Relaxed surfaces of Pt9Ni20 (P-3)

Miller indices refer to the conventional cell with roughly a = 4.9 Å, c = 17.0 Å. A slab's termination, or an adsorbate's site, needn't be the most stable one. Unless it was free, the lattice is the bulk crystal's, which may come from another functional.

A (0001) slab (20 Ni and 9 Pt atoms, net moment 17.4 μB), relaxed in r2SCAN with the first 15 atoms held:
29
Lattice="4.856 0 0 -2.428 4.2054 0 0 0 29.1599" pbc="T T F"
Pt 1.625 0.008 5.862
Pt 4.036 1.403 5.862
Pt 1.622 2.794 5.862
Ni 2.428 1.402 8.025
Ni 0.029 1.4 8.15
Ni -1.23 3.48 8.15
Ni 1.201 3.531 8.15
Ni 1.226 0.692 10.129
Ni 3.644 0.716 10.129
Ni 2.415 2.798 10.129
Ni 0 2.804 10.151
Ni 0 0 12.157
Ni 2.428 0 12.157
Ni -1.214 2.103 12.157
Ni 1.214 2.103 12.157
Ni 0.015 1.408 14.185
Ni 2.428 1.402 14.162
Ni -1.216 3.488 14.185
Ni 1.201 3.515 14.185
Ni 1.242 0.652 16.17
Ni 3.671 0.75 16.17
Ni 2.371 2.804 16.17
Ni 0 2.804 16.304
Pt 0.79 1.445 18.44
Pt -1.571 2.799 18.44
Pt 0.782 4.167 18.44
Pt 0 0 20.729
Pt 2.428 1.402 20.741
Pt 0 2.804 20.824
